Relaxed structures from a DFT study of an O vacancy near the interface of amorphous Al2O3 on amorphous InGa3Zn2O8

They can include metastable forms and reference structures, such as a clean host or a free molecule. Learned potentials proposed many of the starting structures, and made any amorphous part.

A periodic cell (Al52Ga30In10O157Zn20, charge +2), relaxed in r2SCAN:
269
Lattice="11 0 0 0 11 0 0 0 25.3497" pbc="T T T"
O 7.899 9.414 0.221
Ga 8.379 3.936 0.253
O 0.308 9.929 0.283
In 2.528 3.922 0.465
O 5.591 7.2 0.64
Zn 7.608 0.371 0.739
Zn 3.657 0.689 0.724
Ga 9.611 9.117 0.934
Ga 5.554 5.248 0.977
Ga 3.475 7.364 0.998
O 5.845 3.227 1.23
O 3.699 5.488 1.169
O 8.978 5.492 1.157
O 1.55 7.75 1.194
In 0.019 6.215 1.272
O 8.993 2.85 1.635
O 3.039 2.308 1.685
Zn 10.929 2.889 1.716
O 3.328 10.088 1.714
O 0.387 1.015 1.784
Zn 1.471 9.721 1.906
O 9.005 10.585 2.138
O 6.285 0.381 2.183
O 0.838 4.467 2.304
O 9.877 7.82 2.318
Ga 6.048 2.12 2.646
O 6.025 5.537 2.801
Zn 8.319 6.42 2.775
O 3.965 7.819 2.778
O 7.262 8.022 3.037
Ga 10.305 0.4 3.173
Zn 8.691 3.698 3.302
Ga 5.646 7.305 3.364
Ga 3.881 9.86 3.438
Ga 2.842 2.029 3.461
In 7.298 10.028 3.454
O 0.394 9.849 3.592
O 0.942 6.72 3.822
O 4.655 2.57 3.88
Zn 4.786 4.608 3.915
Ga 10.721 8.093 3.947
O 7.283 2.479 3.967
O 2.904 0.352 4.108
Ga 1.277 4.819 4.067
O 10.005 1.875 4.289
O 8.707 5.264 4.332
Zn 2.782 7.146 4.282
O 5.441 9.759 4.393
O 1.763 2.958 4.577
O 3.109 5.235 4.689
O 8.646 10.701 4.928
O 2.963 8.909 5.011
Zn 1.64 10.369 5.102
Ga 8.306 1.54 5.226
O 5.207 7.217 5.177
Ga 5.464 2.476 5.591
O 5.873 4.284 5.644
O 10.023 8.002 5.608
Zn 10.681 2.934 5.849
O 0.501 4.713 5.797
Ga 4.625 8.838 5.96
O 6.644 1.183 6.145
In 7.778 5 6.232
Zn 4.754 5.889 6.431
O 8.749 2.875 6.529
In 2.425 3.877 6.517
Zn 10.712 6.329 6.562
In 9.073 9.554 6.663
O 0.586 10.31 6.653
O 4.018 2.437 6.756
O 4.497 10.433 6.972
O 7.034 9.159 7.175
O 0.922 2.495 7.427
O 1.339 7.027 7.4
Ga 6.27 10.812 7.352
O 9.163 5.775 7.519
Zn 1.481 0.629 7.697
O 6.281 6.012 7.675
O 4.185 8.007 7.748
Ga 0.884 8.736 7.671
O 3.611 5.082 7.775
O 8.809 0.213 8.066
O 10.138 8.79 8.351
Ga 4.385 1.888 8.469
In 7.963 2.16 8.475
Ga 3.816 9.749 8.634
O 6.052 1.113 8.716
Zn 2.801 6.698 8.715
In 6.141 7.828 8.749
O 3.073 0.699 8.86
Ga 5.369 4.812 8.914
O 2.015 9.421 8.906
O 7.042 3.948 9.008
Ga 0.282 2.718 9.173
Zn 8.728 5.022 9.207
O 0.196 0.86 9.628
O 9.577 3.199 9.586
O 4.419 3.277 9.682
O 5.39 9.639 9.654
Ga 9.533 7.874 9.769
Ga 9.542 10.944 9.784
O 1.441 3.952 9.883
O 4.794 6.276 9.979
O 7.764 7.487 9.974
Zn 1.805 10.974 10.292
O 8.147 0.978 10.534
O 9.96 6.198 10.45
Zn 6.255 0.157 10.557
O 1.93 6.869 10.646
Ga 2.956 3.328 10.769
O 9.863 9.426 10.892
In 0.644 5.332 11.361
O 2.811 9.78 11.351
O 2.383 1.708 11.458
Zn 8.168 6.38 11.56
In 9.043 2.623 11.694
Ga 4.35 6.248 11.746
Ga 2.096 8.232 11.878
O 8.001 4.473 11.954
O 3.209 4.708 12.02
O 5.238 0.858 12.053
O 10.924 3.451 12.279
Zn 3.567 0.115 12.492
O 6.093 6.437 12.532
O 10.292 0.974 12.636
Ga 1.036 1.542 12.748
Ga 9.868 9.068 12.715
O 3.557 7.514 12.867
O 8.513 7.784 12.916
Al 6.772 4.825 13.137
O 0.567 8.224 13.055
O 5.514 3.586 13.222
Ga 6.087 1.847 13.302
O 7.903 1.865 13.373
O 0.296 5.569 13.501
O 1.907 0.067 13.555
Ga 6.82 8.102 13.592
Zn 3.644 3.85 13.69
O 6.622 9.908 13.763
O 1.713 2.778 13.986
Al 0.272 3.881 14.047
Ga 9.249 0.916 14.246
O 9.686 10.032 14.266
Al 0.568 7.017 14.413
O 7.242 5.323 14.702
Al 3.741 7.528 14.659
O 10.192 2.611 15.041
O 4.186 5.73 14.952
O 5.608 1.405 15.105
O 5.774 7.611 15.088
O 3.346 9.282 15.121
O 2.107 6.876 15.216
Al 1.988 10.5 15.185
Al 6.536 10.829 15.235
O 3.468 3.454 15.642
Al 5.848 5.789 15.632
O 10.356 7.382 15.636
Al 1.876 2.659 15.846
O 1.055 4.322 15.764
Al 9.915 9.155 15.8
O 8.159 0.351 15.856
Al 2.654 5.262 15.857
O 2.273 0.987 16.115
O 0.594 9.815 16.11
O 8.279 8.447 16.207
Al 4.945 2.673 16.251
Al 9.608 3.371 16.504
O 5.767 9.873 16.48
O 5.768 4.2 16.63
Al 8.916 6.77 16.566
O 9.029 5.001 16.666
Al 4.119 9.38 16.726
Al 6.547 8.28 16.781
O 7.991 2.743 16.998
O 6.962 6.417 17.082
O 4.363 7.703 17.16
Al 7.364 4.396 17.305
Al 8.019 1.062 17.5
O 2.816 5.382 17.612
O 2.941 10.187 17.637
O 4.426 1.88 17.708
O 1.653 2.671 17.806
Al 1.192 9.629 17.84
Al 2.789 0.994 17.993
O 10.237 3.316 18.168
Al 3.128 7.038 18.212
O 1.603 7.914 18.154
O 6.632 0.509 18.384
O 9.524 0.757 18.408
Al 1.573 4.398 18.435
O 10.452 9.104 18.365
O 9.177 6.809 18.49
O 6.934 8.492 18.528
O 1.057 0.288 18.632
O 0.285 5.597 18.553
Al 0.049 1.819 18.652
Al 9.63 4.925 18.935
Al 7.36 6.787 18.909
Al 0.003 7.383 18.886
O 7.702 4.824 19.014
Al 5.267 1.496 19.273
Al 9.627 10.259 19.428
Al 6.492 9.993 19.527
O 3.501 0.901 19.739
O 4.798 9.346 19.662
O 3.619 6.803 19.86
O 6.118 2.901 20.136
O 6.105 6.408 20.089
O 2.097 4.28 20.153
O 0.609 1.971 20.317
O 8.127 10.102 20.256
Al 1.138 0.201 20.543
Al 6.235 4.674 20.588
O 0.286 7.43 20.63
O 2.153 9.719 20.566
O 5.861 0.453 20.681
O 9.879 4.779 20.67
Al 5.052 7.835 20.669
Al 3.851 10.392 20.751
Al 3.109 5.542 20.95
O 10.559 10.457 20.865
Al 1.465 3.071 21.327
O 4.516 4.587 21.432
Al 6.726 1.807 21.522
O 6.43 8.662 21.496
Al 0.166 5.843 21.591
Al 1.822 8.179 21.564
O 3.716 8.325 21.884
Al 7.77 9.633 21.936
O 8.4 2.392 21.974
O 7.305 4.904 22.046
O 1.925 6.314 21.988
Al 8.985 4.251 22.172
O 1.19 0.435 22.32
O 2.816 2.491 22.329
O 0.517 4.049 22.406
O 4.04 10.96 22.517
Al 4.277 3.399 22.724
Al 10.759 10.243 22.66
O 9.868 6.057 22.782
O 9.238 9.091 22.757
O 7.257 0.166 22.865
O 5.762 2.467 22.869
O 0.924 8.852 23.042
Al 2.638 0.86 23.119
O 5.117 6.471 23.257
Al 8.606 1.458 23.501
Al 6.669 5.811 23.452
Al 4.32 7.977 23.492
Al 5.517 10.87 23.543
Al 9.351 7.503 23.584
O 10.088 0.54 23.903
O 9.354 3.763 23.956
O 7.672 7.155 24.043
Al 0.117 4.003 24.105
O 5.528 9.188 24.106
O 4.158 3.533 24.468
O 2.991 8.049 24.633
O 2.202 0.581 24.757
Al 5.806 2.634 24.81
O 6.71 4.624 24.827
Al 1.162 8.412 24.799
O 5.209 0.907 24.925
O 7.622 1.966 24.893
O 0.999 5.214 25.002
O 10.379 7.726 25.004
O 0.608 2.634 25.103
Al 6.686 8.243 25.081
Al 0.495 0.789 25.278

A periodic cell (Al52Ga30In10O157Zn20, charge +2), relaxed in HSE06:
269
Lattice="11 0 0 0 11 0 0 0 25.3497" pbc="T T T"
Ga 8.383 3.952 0.235
O 7.895 9.392 0.214
O 0.299 9.923 0.278
In 2.551 3.917 0.42
O 5.602 7.196 0.604
Zn 7.567 0.335 0.717
Zn 3.626 0.699 0.703
Ga 9.607 9.109 0.924
Ga 5.562 5.254 0.95
Ga 3.478 7.355 0.972
O 3.708 5.484 1.121
O 8.97 5.51 1.131
O 5.842 3.221 1.209
In 0.007 6.215 1.25
O 1.55 7.739 1.171
O 9.002 2.878 1.611
O 3.011 2.328 1.676
Zn 10.946 2.901 1.676
O 3.312 10.118 1.734
O 0.368 1.018 1.757
Zn 1.464 9.711 1.889
O 8.998 10.568 2.138
O 6.294 0.387 2.197
O 0.775 4.498 2.334
O 9.889 7.819 2.312
Ga 6.061 2.128 2.632
O 3.973 7.825 2.741
O 6.01 5.55 2.776
Zn 8.318 6.431 2.755
O 7.259 8.029 3.043
Ga 10.299 0.411 3.14
Zn 8.694 3.694 3.288
Ga 5.642 7.316 3.347
Ga 3.885 9.898 3.441
Ga 2.846 2.05 3.456
In 7.301 10.027 3.452
O 0.387 9.864 3.581
O 4.665 2.584 3.862
Zn 4.787 4.619 3.904
O 0.95 6.751 3.86
Ga 10.72 8.11 3.942
O 7.287 2.482 3.959
O 2.915 0.385 4.121
Ga 1.271 4.846 4.069
Zn 2.802 7.16 4.249
O 10 1.856 4.295
O 8.692 5.267 4.31
O 5.445 9.758 4.383
O 1.772 2.982 4.572
O 3.11 5.245 4.678
O 8.606 10.701 4.949
O 2.976 8.927 4.984
Zn 1.637 10.367 5.076
Ga 8.298 1.543 5.225
O 5.186 7.224 5.159
Ga 5.46 2.488 5.575
O 5.881 4.291 5.633
O 10.017 8.038 5.601
Zn 10.679 2.945 5.85
O 0.507 4.722 5.798
Ga 4.622 8.848 5.944
O 6.631 1.201 6.141
In 7.783 5 6.194
Zn 4.771 5.893 6.429
O 8.74 2.879 6.527
In 2.427 3.893 6.499
Zn 10.716 6.355 6.545
O 4.019 2.459 6.744
In 9.063 9.565 6.667
O 0.634 10.326 6.664
O 4.51 10.432 6.97
O 7.043 9.178 7.196
Ga 6.275 10.829 7.349
O 0.926 2.527 7.441
O 1.313 7.058 7.427
O 9.154 5.773 7.474
Zn 1.489 0.669 7.692
O 6.285 6.007 7.68
O 4.199 8.018 7.742
Ga 0.89 8.771 7.694
O 3.605 5.091 7.763
O 8.805 0.238 8.072
Ga 4.387 1.901 8.448
O 10.138 8.827 8.354
In 7.968 2.185 8.483
Ga 3.831 9.756 8.629
O 6.057 1.135 8.706
Zn 2.795 6.699 8.695
In 6.139 7.837 8.736
O 3.085 0.705 8.845
Ga 5.376 4.821 8.925
O 2.041 9.408 8.935
O 7.048 3.958 9.059
Ga 0.287 2.72 9.191
Zn 8.737 5.04 9.166
O 0.205 0.864 9.631
O 9.586 3.219 9.59
O 5.404 9.662 9.649
O 4.404 3.282 9.664
Ga 9.523 7.911 9.764
Ga 9.541 10.973 9.783
O 1.455 3.928 9.928
O 7.765 7.481 9.94
O 4.831 6.283 9.991
Zn 1.844 10.987 10.293
O 9.962 6.234 10.434
O 8.158 1.019 10.536
Zn 6.233 0.212 10.565
O 1.987 6.817 10.667
Ga 2.973 3.292 10.8
O 9.814 9.451 10.897
In 0.616 5.32 11.325
O 2.842 9.78 11.366
O 2.374 1.681 11.481
Zn 8.164 6.419 11.537
In 9.047 2.628 11.716
Ga 4.338 6.243 11.739
Ga 2.119 8.227 11.853
O 3.334 4.642 12.041
O 5.235 0.968 12.07
O 8.063 4.532 12.059
O 10.887 3.455 12.271
Zn 3.603 0.102 12.521
O 6.073 6.458 12.567
O 10.306 0.962 12.694
Ga 9.845 9.086 12.722
Ga 1.058 1.476 12.801
O 3.54 7.488 12.885
O 8.451 7.826 12.908
O 0.554 8.218 12.972
Al 6.843 4.937 13.203
Ga 6.114 1.89 13.351
O 7.92 1.853 13.373
O 0.395 5.532 13.442
O 5.663 3.675 13.462
O 1.94 0.022 13.59
Ga 6.749 8.144 13.592
Zn 3.745 3.953 13.762
O 6.53 9.935 13.766
O 1.675 2.743 14.006
Al 0.268 3.853 14.028
Ga 9.242 0.913 14.289
Al 0.596 7.007 14.307
O 9.652 10.013 14.294
O 7.372 5.672 14.728
Al 3.721 7.531 14.685
O 4.154 5.722 14.987
O 5.58 1.393 15.113
O 10.147 2.647 15.062
O 5.696 7.624 15.093
O 3.349 9.269 15.136
O 2.072 6.881 15.213
Al 1.98 10.458 15.226
O 10.222 7.284 15.346
Al 6.492 10.819 15.264
O 3.446 3.446 15.652
Al 5.786 5.844 15.716
Al 1.85 2.652 15.849
O 1.022 4.315 15.755
Al 8.609 6.547 15.774
Al 9.886 9.03 15.777
O 8.111 0.352 15.867
Al 2.588 5.271 15.88
O 8.204 8.316 16.05
O 2.208 0.973 16.124
O 0.572 9.697 16.082
Al 4.929 2.666 16.244
Al 9.617 3.419 16.548
O 5.835 4.179 16.515
O 5.747 9.841 16.506
O 8.972 5.046 16.665
Al 6.561 8.27 16.813
Al 4.101 9.338 16.757
O 8.006 2.756 17.031
O 6.865 6.402 17.127
O 4.276 7.651 17.155
Al 7.355 4.391 17.372
Al 8 1.071 17.512
O 2.746 5.366 17.624
O 2.882 10.164 17.595
O 4.403 1.882 17.698
O 1.62 2.659 17.802
Al 1.134 9.59 17.828
Al 2.753 0.973 17.98
O 10.246 3.355 18.2
Al 3.043 7.021 18.233
O 1.53 7.901 18.204
O 10.37 9.078 18.316
O 6.614 0.51 18.393
O 9.515 0.77 18.396
Al 1.488 4.387 18.447
O 6.977 8.516 18.519
O 1.019 0.259 18.619
O 0.238 5.609 18.572
Al 0.031 1.821 18.654
Al 7.399 6.817 18.953
O 9.151 6.775 18.997
Al 10.902 7.37 18.965
O 7.661 4.766 19.061
Al 9.597 4.98 19.057
Al 5.243 1.469 19.261
Al 9.615 10.264 19.404
O 4.771 9.329 19.604
Al 6.482 9.964 19.572
O 3.481 0.87 19.707
O 3.596 6.785 19.858
O 6.09 2.872 20.137
O 6.092 6.404 20.08
O 2.071 4.278 20.152
O 0.619 1.949 20.308
O 8.129 10.179 20.258
Al 1.137 0.177 20.525
Al 6.244 4.662 20.561
Al 5.033 7.82 20.624
O 2.157 9.708 20.574
O 5.813 0.429 20.683
O 9.935 4.661 20.745
O 0.336 7.405 20.682
Al 3.853 10.371 20.734
O 10.567 10.416 20.835
Al 3.108 5.521 20.952
Al 1.47 3.051 21.319
O 4.518 4.565 21.421
O 6.433 8.715 21.37
Al 6.709 1.78 21.505
Al 0.206 5.803 21.634
Al 1.831 8.158 21.563
O 3.734 8.326 21.861
Al 7.777 9.637 21.911
O 8.376 2.365 21.976
O 7.301 4.885 22.034
O 1.968 6.298 22.026
Al 8.962 4.204 22.181
O 1.167 0.424 22.303
O 2.831 2.449 22.294
O 0.61 4.044 22.446
O 4.024 10.937 22.509
Al 10.758 10.224 22.635
Al 4.282 3.363 22.694
O 9.236 9.078 22.732
O 9.898 6.032 22.806
O 7.247 0.145 22.852
O 5.755 2.422 22.865
O 0.928 8.848 23.042
Al 2.621 0.834 23.093
O 5.13 6.481 23.23
Al 6.67 5.803 23.429
Al 8.586 1.425 23.491
Al 4.321 7.975 23.47
Al 5.506 10.871 23.519
Al 9.366 7.492 23.561
O 10.074 0.518 23.885
O 9.359 3.741 23.946
O 7.678 7.152 23.995
Al 0.118 3.994 24.103
O 5.546 9.18 24.055
O 4.162 3.508 24.438
O 3.001 8.06 24.623
O 2.185 0.571 24.733
Al 5.805 2.606 24.797
O 6.716 4.627 24.813
Al 1.16 8.414 24.789
O 5.206 0.881 24.924
O 7.614 1.94 24.883
O 0.996 5.184 25.027
O 10.375 7.729 24.993
Al 6.691 8.23 25.036
O 0.606 2.62 25.087
Al 0.479 0.78 25.252

A periodic cell (Al52Ga30In10O157Zn20, charge +1, net moment 1 μB), relaxed in HSE06:
269
Lattice="11 0 0 0 11 0 0 0 25.3497" pbc="T T T"
Ga 8.38 3.954 0.233
O 7.878 9.368 0.218
O 0.286 9.905 0.28
In 2.543 3.899 0.407
Zn 7.551 0.309 0.716
Zn 3.599 0.685 0.684
O 5.608 7.19 0.671
Ga 5.55 5.239 0.948
Ga 9.592 9.088 0.929
Ga 3.458 7.337 0.976
O 3.695 5.467 1.119
O 8.957 5.505 1.143
O 5.808 3.19 1.199
In 10.991 6.199 1.247
O 1.53 7.721 1.172
O 8.987 2.868 1.6
O 0.347 1 1.74
O 2.981 2.31 1.674
Zn 10.937 2.886 1.663
O 3.289 10.122 1.745
Zn 1.447 9.69 1.891
O 8.982 10.546 2.145
O 6.285 0.361 2.2
O 0.742 4.488 2.347
O 9.881 7.805 2.327
Ga 6.05 2.106 2.621
O 3.944 7.819 2.746
O 5.995 5.526 2.78
Zn 8.309 6.421 2.771
Ga 10.291 0.394 3.132
O 7.249 8.012 3.086
Zn 8.69 3.678 3.284
Ga 5.62 7.299 3.328
Ga 2.829 2.034 3.458
Ga 3.858 9.893 3.455
In 7.29 10.014 3.477
O 0.374 9.848 3.586
O 7.281 2.46 3.946
O 4.655 2.56 3.857
Zn 4.775 4.594 3.902
O 0.946 6.743 3.886
Ga 10.708 8.093 3.964
O 2.878 0.372 4.138
Ga 1.26 4.835 4.079
O 10 1.842 4.281
O 8.694 5.248 4.31
Zn 2.803 7.148 4.278
O 5.423 9.76 4.391
O 1.759 2.968 4.577
O 3.102 5.223 4.669
O 2.956 8.926 5.003
O 8.613 10.684 4.964
O 5.142 7.222 5.149
Zn 1.601 10.348 5.1
Ga 8.301 1.528 5.215
Ga 5.472 2.472 5.564
O 5.898 4.276 5.623
O 10.026 8.035 5.636
O 0.518 4.707 5.82
Zn 10.7 2.916 5.851
Ga 4.607 8.852 5.956
O 6.636 1.18 6.126
In 7.801 4.987 6.206
Zn 4.796 5.87 6.417
O 8.754 2.86 6.507
In 2.434 3.879 6.512
Zn 10.733 6.344 6.58
O 4.037 2.456 6.739
In 9.098 9.58 6.71
O 0.585 10.316 6.687
O 4.523 10.443 6.979
O 7.075 9.186 7.222
O 0.948 2.479 7.443
Ga 6.29 10.828 7.366
O 9.175 5.735 7.477
O 1.316 7.073 7.463
Zn 1.525 0.621 7.724
O 3.618 5.094 7.745
O 6.299 6.018 7.662
O 4.208 8.044 7.765
Ga 0.855 8.768 7.756
O 8.834 0.26 8.12
Ga 4.429 1.928 8.447
In 8.019 2.22 8.48
O 10.118 8.851 8.457
Ga 3.852 9.78 8.648
O 6.106 1.165 8.701
Zn 2.85 6.71 8.689
In 6.16 7.836 8.758
O 3.133 0.742 8.874
Ga 5.424 4.838 8.941
O 2.035 9.518 8.9
O 7.1 3.989 9.057
Ga 0.342 2.73 9.2
Zn 8.764 5.116 9.23
O 9.631 3.224 9.556
O 5.452 9.695 9.628
O 0.225 0.889 9.731
O 4.464 3.301 9.66
Ga 9.566 10.97 9.824
O 1.552 3.949 9.86
Ga 9.502 7.926 9.896
O 4.854 6.299 9.977
O 7.765 7.401 9.97
Zn 1.895 0.032 10.329
O 10.006 6.244 10.412
Zn 6.28 0.233 10.548
O 8.194 1.034 10.611
O 2.056 6.919 10.613
Ga 3.041 3.343 10.812
O 9.786 9.486 10.994
In 0.702 5.406 11.195
O 2.941 9.798 11.336
O 2.418 1.738 11.509
In 9.14 2.642 11.685
Zn 7.854 6.393 11.688
Ga 4.432 6.346 11.769
Ga 2.18 8.269 11.878
O 3.471 4.684 12.023
O 5.302 0.968 12.067
O 10.954 3.566 12.126
O 8.125 4.498 12.069
O 6.073 6.883 12.44
Zn 3.633 0.147 12.51
O 10.256 1.11 12.847
Ga 1.058 1.531 12.799
Ga 9.853 9.102 12.84
O 3.485 7.461 12.972
O 8.492 7.848 12.994
O 0.622 8.328 12.989
O 0.693 5.652 13.307
Ga 6.134 1.816 13.409
O 1.945 0.056 13.536
Ga 6.728 8.25 13.536
O 7.968 2.285 13.647
O 5.771 3.632 13.568
Al 7.478 4.127 13.626
Zn 3.899 4.095 13.768
O 6.576 10.042 13.804
Al 0.243 4.06 13.869
O 1.501 2.81 14.006
Al 0.727 7.079 14.272
O 9.728 10.035 14.429
Ga 9.444 0.951 14.576
O 7.512 5.522 14.736
Al 3.752 7.498 14.802
O 4.196 5.695 15.016
O 5.526 1.36 15.137
O 5.797 7.587 15.095
O 3.408 9.291 15.108
Al 2.044 10.467 15.167
O 2.104 6.832 15.293
O 10.343 7.292 15.301
Al 6.49 10.839 15.341
O 3.297 3.451 15.594
Al 5.876 5.776 15.617
Al 8.771 6.51 15.669
O 10.563 2.004 15.762
Al 1.563 2.532 15.807
O 0.805 4.301 15.815
O 8.09 0.406 15.891
Al 2.549 5.173 15.889
Al 9.988 8.996 15.915
O 2.327 0.96 16.062
O 8.3 8.224 16.071
O 0.704 9.66 16.051
Al 4.825 2.698 16.189
O 5.893 4.106 16.443
Al 9.932 3.551 16.498
O 5.781 9.783 16.527
Al 6.637 8.2 16.74
O 9.092 5.146 16.774
Al 4.117 9.332 16.756
O 8.22 2.863 16.97
O 4.133 7.62 17.034
O 6.808 6.343 17.126
Al 7.431 4.419 17.311
Al 8.066 1.204 17.488
O 2.641 5.306 17.627
O 2.95 10.188 17.629
O 4.404 1.942 17.68
O 1.626 2.591 17.771
Al 1.202 9.617 17.787
Al 2.778 1.015 17.928
O 10.305 9.115 18.138
Al 2.958 6.975 18.174
O 1.498 7.948 18.241
O 6.645 0.596 18.327
O 10.424 3.47 18.257
Al 1.322 4.338 18.427
O 9.497 0.821 18.457
O 6.943 8.498 18.465
O 1.014 0.227 18.595
Al 0.048 1.808 18.593
O 0.222 5.71 18.616
Al 7.364 6.803 18.923
O 7.66 4.773 19.037
Al 9.575 5.052 19.035
Al 10.863 7.428 18.972
O 9.11 6.845 19.062
Al 5.249 1.532 19.221
Al 9.588 10.262 19.348
Al 6.484 10.024 19.413
O 4.809 9.341 19.61
O 3.503 0.916 19.671
O 3.575 6.777 19.789
O 6.089 2.892 20.133
O 2.012 4.246 20.114
O 6.068 6.401 20.065
O 8.09 10.098 20.204
O 0.608 1.91 20.278
Al 1.115 0.153 20.495
Al 6.236 4.675 20.544
O 5.822 0.441 20.617
Al 5.021 7.82 20.61
O 2.202 9.731 20.585
O 9.897 4.692 20.73
O 0.296 7.478 20.691
Al 3.886 10.441 20.678
O 10.557 10.349 20.78
Al 3.065 5.501 20.867
Al 1.432 3.031 21.293
O 4.482 4.575 21.398
Al 6.689 1.785 21.492
Al 1.833 8.155 21.545
O 6.386 8.611 21.501
Al 0.164 5.825 21.588
O 3.712 8.225 21.862
Al 7.731 9.584 21.871
O 8.359 2.348 21.98
O 7.285 4.878 22.033
O 1.923 6.269 21.955
Al 8.956 4.202 22.174
O 1.128 0.403 22.281
O 2.804 2.435 22.274
O 0.555 4.008 22.423
O 4.024 10.926 22.477
Al 10.734 10.188 22.6
Al 4.25 3.369 22.674
O 9.206 9.064 22.709
O 7.213 0.113 22.821
O 5.731 2.429 22.847
O 9.891 6.038 22.8
O 0.919 8.835 23.038
Al 2.597 0.81 23.057
Al 6.664 5.779 23.44
O 5.098 6.409 23.365
Al 8.549 1.369 23.472
Al 4.307 7.925 23.47
Al 5.485 10.823 23.515
Al 9.343 7.487 23.555
O 10.05 0.483 23.868
O 9.338 3.762 23.949
O 7.667 7.127 24.016
Al 0.101 3.978 24.087
O 5.5 9.15 24.095
O 4.138 3.485 24.425
O 2.982 8.037 24.626
O 2.167 0.55 24.704
Al 5.786 2.582 24.779
O 6.712 4.6 24.826
Al 1.144 8.402 24.784
O 5.181 0.858 24.904
O 7.593 1.897 24.868
O 0.983 5.159 25.026
O 10.355 7.72 24.991
Al 6.668 8.204 25.048
O 0.582 2.599 25.073
Al 0.459 0.758 25.23
